Relaxed structures: P213 CoSi(100) on I4/mmm Y2BiO2(001)

4 cells of CoSi(100) on 5 of Y2BiO2(001), with [001] along [2-10]; the film is strained by −1.5% and −1.5% in the plane and +1.4% along its normal. The learned potential PET-MAD placed the film on the substrate, for up to three pairs of terminations. DFT then relaxed up to 6 Å on each side of the interface, with the rest of the substrate held and the rest of the film rigid, and the same atoms of each slab alone.

The interface (10 Bi, 48 Co, 20 O, 48 Si and 20 Y atoms), relaxed in r2SCAN+rVV10:
146
Lattice="3.8552 7.7103 0 -7.7103 3.8552 0 0 0 40.32" pbc="T T F"
Bi -3.863 3.854 7.394
Bi -0.008 3.854 7.394
Bi -3.863 7.71 7.394
Bi -0.008 7.71 7.394
Bi 3.848 7.71 7.394
Y -1.938 1.928 9.858
Y -5.793 5.783 9.858
Y -1.938 5.783 9.858
Y 1.917 5.783 9.858
Y -1.938 9.638 9.858
O -0.008 1.929 10.978
O -5.791 3.856 10.977
O -1.936 3.856 10.977
O 1.919 3.856 10.977
O -3.864 5.784 10.978
O -0.009 5.784 10.978
O -1.936 7.711 10.977
O 1.919 7.711 10.977
O -3.864 9.639 10.978
O -0.008 9.639 10.978
Y -3.866 3.858 12.065
Y -0.01 3.858 12.065
Y -3.866 7.713 12.065
Y -0.01 7.713 12.065
Y 3.845 7.713 12.065
Bi -1.928 1.928 14.275
Bi -5.783 5.783 14.275
Bi -1.928 5.783 14.275
Bi 1.928 5.783 14.275
Bi -1.928 9.638 14.275
Y -3.815 3.848 16.542
Y -0.048 3.876 16.497
Y -3.828 7.71 16.501
Y 0 7.714 16.527
Y 3.839 7.682 16.476
O -0.037 1.915 17.542
O -5.786 3.834 17.578
O 1.913 3.847 17.57
O -3.825 5.796 17.634
O -1.92 7.718 17.616
O 1.935 7.706 17.633
O -3.83 9.631 17.633
O -3.835 1.919 17.664
O -1.918 3.861 17.673
O -0.038 5.788 17.65
Y -5.822 5.758 18.555
Y 1.919 5.765 18.633
Y -1.902 1.928 18.75
Y -1.896 9.625 18.721
Y -1.937 5.826 18.797
Co -4.111 3.997 21.137
Si 0.09 7.614 21.066
Co -0.233 2.067 21.189
Si -1.798 3.767 21.155
Co 1.642 5.938 21.245
Co -2.209 7.86 21.154
Si -3.777 9.533 21.186
Si -5.665 5.683 21.316
Si 0.75 3.98 21.744
Si -3.107 5.904 21.807
Si 2.692 7.835 21.76
Si -1.153 9.751 21.82
Co -2.739 1.855 22.001
Co -6.603 3.761 22.039
Co -0.824 5.734 22.022
Co -4.679 7.648 22.066
Co -0.952 3.424 23.31
Si -3.298 3.633 23.314
Co 0.962 7.295 23.311
Si -1.378 7.498 23.321
Co -2.883 9.204 23.33
Si 0.538 1.693 23.36
Co -4.799 5.337 23.36
Si 2.47 5.563 23.366
Si -1.96 1.465 24.152
Si -5.818 3.383 24.176
Co 1.538 3.553 24.247
Si -0.03 5.324 24.15
Co -2.306 5.483 24.231
Si -3.887 7.248 24.178
Co 3.471 7.413 24.239
Co -0.376 9.346 24.224
Co -0.225 2.044 25.521
Co -4.069 3.967 25.514
Co 1.705 5.903 25.523
Co -2.141 7.829 25.514
Si -1.724 3.753 25.568
Si -5.581 5.68 25.581
Si 0.202 7.61 25.567
Si -3.653 9.536 25.577
Co -2.708 1.885 26.442
Co -6.563 3.813 26.442
Si 0.801 3.991 26.396
Co -0.78 5.741 26.442
Si -3.054 5.918 26.396
Co -4.635 7.668 26.442
Si 2.728 7.846 26.396
Si -1.127 9.774 26.396
Co -0.947 3.411 27.737
Co -4.802 5.339 27.737
Co 0.98 7.267 27.737
Co -2.875 9.194 27.737
Si 0.556 1.699 27.785
Si -3.299 3.627 27.785
Si 2.484 5.554 27.785
Si -1.371 7.482 27.785
Si -1.973 1.464 28.605
Si -5.828 3.392 28.605
Co 1.539 3.568 28.646
Si -0.045 5.319 28.605
Co -2.316 5.495 28.646
Si -3.9 7.247 28.605
Co 3.466 7.423 28.646
Co -0.389 9.351 28.646
Co -0.231 2.037 29.912
Co -4.086 3.965 29.912
Co 1.697 5.892 29.912
Co -2.159 7.82 29.912
Si -1.734 3.759 29.991
Si -5.589 5.686 29.991
Si 0.194 7.614 29.991
Si -3.662 9.542 29.991
Co -2.705 1.887 30.805
Co -6.56 3.815 30.805
Si 0.803 3.988 30.822
Co -0.777 5.743 30.805
Si -3.052 5.915 30.822
Co -4.633 7.67 30.805
Si 2.731 7.843 30.822
Si -1.124 9.771 30.822
Co -0.964 3.38 32.088
Co -4.819 5.307 32.088
Co 0.964 7.235 32.088
Co -2.891 9.162 32.088
Si 0.555 1.675 32.327
Si -3.3 3.602 32.327
Si 2.483 5.53 32.327
Si -1.372 7.457 32.327
Co 1.568 3.583 32.927
Co -2.287 5.511 32.927
Co 3.496 7.439 32.927
Co -0.359 9.366 32.927
Si -1.924 1.412 32.996
Si -5.779 3.34 32.996
Si 0.003 5.267 32.996
Si -3.852 7.195 32.996

The strained slab of P213 CoSi(100) alone (48 Co and 48 Si atoms), relaxed in r2SCAN+rVV10:
96
Lattice="3.8552 7.7103 0 -7.7103 3.8552 0 0 0 25.6" pbc="T T F"
Co -0.256 2.075 6.929
Si -1.823 3.763 6.889
Co -4.111 4.003 6.929
Si -5.678 5.69 6.889
Co 1.672 5.93 6.929
Si 0.105 7.618 6.889
Co -2.183 7.858 6.929
Si -3.75 9.545 6.889
Si 0.765 3.978 7.542
Si -3.09 5.906 7.542
Si 2.693 7.834 7.542
Si -1.163 9.761 7.542
Co -2.749 1.848 7.755
Co -6.604 3.776 7.755
Co -0.821 5.703 7.755
Co -4.676 7.631 7.755
Co -0.967 3.415 9.038
Co -4.822 5.343 9.038
Co 0.96 7.27 9.038
Co -2.895 9.198 9.038
Si 0.539 1.696 9.053
Si -3.316 3.624 9.053
Si 2.467 5.552 9.053
Si -1.389 7.479 9.053
Si -1.97 1.457 9.883
Si -5.825 3.384 9.883
Co 1.532 3.554 9.938
Si -0.043 5.312 9.883
Co -2.324 5.481 9.938
Si -3.898 7.239 9.883
Co 3.459 7.409 9.938
Co -0.396 9.336 9.938
Co -0.222 2.033 11.234
Co -4.078 3.961 11.234
Co 1.705 5.888 11.234
Co -2.15 7.816 11.234
Si -1.73 3.745 11.283
Si -5.585 5.672 11.283
Si 0.198 7.6 11.283
Si -3.657 9.527 11.283
Si 0.795 3.979 12.107
Si -3.06 5.907 12.107
Si 2.722 7.834 12.107
Si -1.133 9.762 12.107
Co -2.713 1.874 12.153
Co -6.569 3.801 12.153
Co -0.786 5.729 12.153
Co -4.641 7.656 12.153
Co -0.953 3.4 13.447
Co -4.808 5.327 13.447
Co 0.974 7.255 13.447
Co -2.881 9.182 13.447
Si 0.551 1.687 13.496
Si -3.305 3.615 13.496
Si 2.478 5.543 13.496
Si -1.377 7.47 13.496
Si -1.979 1.452 14.316
Si -5.834 3.38 14.316
Si -0.051 5.307 14.316
Si -3.906 7.235 14.316
Co 1.533 3.556 14.357
Co -2.322 5.484 14.357
Co 3.46 7.411 14.357
Co -0.395 9.339 14.357
Co -0.237 2.025 15.623
Co -4.092 3.953 15.623
Co 1.691 5.88 15.623
Co -2.165 7.808 15.623
Si -1.74 3.747 15.702
Si -5.595 5.675 15.702
Si 0.188 7.602 15.702
Si -3.668 9.53 15.702
Co -2.711 1.875 16.515
Co -6.566 3.803 16.515
Si 0.797 3.976 16.532
Co -0.783 5.731 16.515
Si -3.058 5.904 16.532
Co -4.638 7.658 16.515
Si 2.725 7.831 16.532
Si -1.13 9.759 16.532
Co -0.97 3.368 17.799
Co -4.825 5.295 17.799
Co 0.958 7.223 17.799
Co -2.897 9.151 17.799
Si 0.549 1.663 18.038
Si -3.306 3.59 18.038
Si 2.477 5.518 18.038
Si -1.378 7.445 18.038
Co 1.562 3.571 18.638
Co -2.293 5.499 18.638
Co 3.49 7.427 18.638
Co -0.365 9.354 18.638
Si -1.93 1.4 18.707
Si -5.785 3.328 18.707
Si -0.002 5.255 18.707
Si -3.858 7.183 18.707

The interface (10 Bi, 48 Co, 20 O, 48 Si and 20 Y atoms), relaxed in r2SCAN+rVV10:
146
Lattice="3.8552 7.7103 0 -7.7103 3.8552 0 0 0 38.4" pbc="T T F"
Y -1.931 1.931 6.736
Y -5.786 5.787 6.736
Y -1.931 5.787 6.736
Y 1.924 5.787 6.736
Y -1.931 9.642 6.736
O -3.859 1.931 7.705
O -0.004 1.931 7.705
O -5.785 3.858 7.707
O -1.929 3.858 7.707
O 1.926 3.858 7.707
O -3.859 5.787 7.705
O -0.004 5.787 7.705
O -1.929 7.713 7.707
O 1.926 7.713 7.707
O -3.859 9.642 7.705
Y -3.86 3.856 8.932
Y -0.005 3.856 8.932
Y -3.86 7.712 8.932
Y -0.005 7.712 8.932
Y 3.85 7.712 8.932
Bi -1.928 1.928 10.994
Bi -5.783 5.783 10.994
Bi -1.928 5.783 10.994
Bi 1.928 5.783 10.994
Bi -1.928 9.638 10.994
Y -3.829 7.736 13.118
Y 0.02 0.054 13.189
Y -0.007 3.848 13.17
Y -3.842 3.859 13.176
Y 0.044 7.731 13.156
O -3.84 5.811 14.227
O 0.021 5.787 14.229
O -5.764 7.724 14.23
O -1.897 7.732 14.225
O -3.821 9.672 14.244
O -3.823 1.931 14.303
O -5.771 3.884 14.299
O -1.923 3.855 14.319
O 1.961 7.751 14.33
O 0.005 1.958 14.385
Y -1.916 5.822 15.331
Y 1.964 5.776 15.312
Y -5.724 5.837 15.368
Y -1.909 9.632 15.355
Y -1.936 1.956 15.452
Bi -4.001 3.943 17.403
Bi 0.143 7.449 17.482
Bi -3.8 7.805 17.459
Bi 0.167 4.19 17.741
Bi -7.593 3.977 17.957
Co -5.327 4.022 19.734
Co 0.479 5.896 19.756
Si 0.906 1.934 19.945
Co -1.383 2.067 19.855
Si -2.952 3.76 19.873
Si 2.771 5.678 19.862
Si -1.145 7.648 19.869
Co -3.422 7.859 19.918
Si -0.43 3.998 20.623
Si -4.263 5.886 20.559
Si 1.491 7.841 20.562
Si -2.313 9.751 20.579
Co 3.776 7.618 20.668
Co 1.855 3.794 20.81
Co -2.007 5.706 20.785
Co -0.065 9.575 20.757
Si -0.644 1.664 22.044
Co -2.147 3.377 22.036
Si -4.502 3.608 22.033
Co -5.998 5.295 22.022
Co -0.218 7.231 21.983
Co -4.08 9.186 22.018
Si 1.272 5.546 22.061
Si -2.592 7.46 22.076
Co 0.334 3.533 22.942
Si -1.241 5.293 22.897
Co -3.521 5.457 22.947
Si -5.089 7.213 22.903
Co 2.275 7.404 22.918
Si 0.689 9.141 22.881
Co -1.587 9.321 22.936
Si -3.161 11.075 22.876
Co -1.413 2.011 24.226
Co -5.272 3.944 24.227
Co 0.511 5.878 24.23
Co -3.343 7.803 24.235
Si -2.924 3.723 24.283
Si -6.777 5.654 24.282
Si -0.994 7.585 24.278
Si -4.852 9.517 24.278
Si -0.397 3.961 25.104
Si -4.252 5.889 25.104
Si 1.531 7.816 25.104
Si -2.325 9.744 25.104
Co 1.877 3.784 25.15
Co -1.978 5.711 25.15
Co 3.805 7.639 25.15
Co -0.05 9.566 25.15
Co -2.145 3.382 26.445
Co -6 5.31 26.445
Co -0.217 7.237 26.445
Co -4.073 9.165 26.445
Si -0.641 1.67 26.493
Si -4.497 3.597 26.493
Si 1.286 5.525 26.493
Si -2.569 7.453 26.493
Si -1.243 5.29 27.312
Si -5.098 7.217 27.312
Si 0.685 9.145 27.312
Si -3.17 11.073 27.312
Co 0.341 3.538 27.354
Co -3.514 5.466 27.354
Co 2.269 7.394 27.354
Co -1.587 9.321 27.354
Co -1.429 2.008 28.62
Co -5.284 3.935 28.62
Co 0.499 5.863 28.62
Co -3.356 7.79 28.62
Si -2.932 3.729 28.699
Si -6.787 5.657 28.699
Si -1.004 7.585 28.699
Si -4.859 9.512 28.699
Co 1.88 3.785 29.512
Si -0.394 3.958 29.529
Co -1.975 5.713 29.512
Si -4.25 5.886 29.529
Co 3.808 7.641 29.512
Si 1.533 7.814 29.529
Co -0.048 9.568 29.512
Si -2.322 9.741 29.529
Co -2.161 3.35 30.796
Co -6.017 5.278 30.796
Co -0.234 7.205 30.796
Co -4.089 9.133 30.796
Si -0.643 1.645 31.035
Si -4.498 3.573 31.035
Si 1.285 5.5 31.035
Si -2.57 7.428 31.035
Co 0.371 3.554 31.635
Co -3.485 5.481 31.635
Co 2.298 7.409 31.635
Co -1.557 9.337 31.635
Si -1.194 5.238 31.704
Si -5.05 7.165 31.704
Si 0.733 9.093 31.704
Si -3.122 11.021 31.704
